Relaxed crystal structures

TlTmSe2 (R-3m), relaxed in r2SCAN+rVV10:
{"group": "R-3m", "cell": {"a": 4.081, "c": 23.122}, "sites": [["Tl", "3a", 0, 0, 0], ["Tm", "3b", 0, 0, 0.5], ["Se", "6c", 0, 0, 0.2343]]}

TlLu2AsSe2 (R-3m), relaxed in r2SCAN+rVV10:
{"group": "R-3m", "cell": {"a": 4.027, "c": 33.537}, "sites": [["Tl", "3a", 0, 0, 0], ["As", "3b", 0, 0, 0.5], ["Lu", "6c", 0, 0, 0.1176], ["Se", "6c", 0, 0, 0.2626]]}

TlY2AsSe2 (R-3m), relaxed in r2SCAN+rVV10:
{"group": "R-3m", "cell": {"a": 4.115, "c": 33.761}, "sites": [["Tl", "3a", 0, 0, 0], ["As", "3b", 0, 0, 0.5], ["Y", "6c", 0, 0, 0.1166], ["Se", "6c", 0, 0, 0.2641]]}

Tl2Lu3AsSe4 (R-3m), relaxed in r2SCAN+rVV10:
{"group": "R-3m", "cell": {"a": 4.046, "c": 56.194}, "sites": [["Lu", "3a", 0, 0, 0], ["As", "3b", 0, 0, 0.5], ["Se", "6c", 0, 0, 0.1098], ["Lu", "6c", 0, 0, 0.1959], ["Se", "6c", 0, 0, 0.3055], ["Tl", "6c", 0, 0, 0.4022]]}

Tl2Lu3AsTe4 (R-3m), relaxed in r2SCAN+rVV10:
{"group": "R-3m", "cell": {"a": 4.239, "c": 59.027}, "sites": [["Lu", "3a", 0, 0, 0], ["As", "3b", 0, 0, 0.5], ["Te", "6c", 0, 0, 0.1102], ["Lu", "6c", 0, 0, 0.1933], ["Te", "6c", 0, 0, 0.3036], ["Tl", "6c", 0, 0, 0.4034]]}
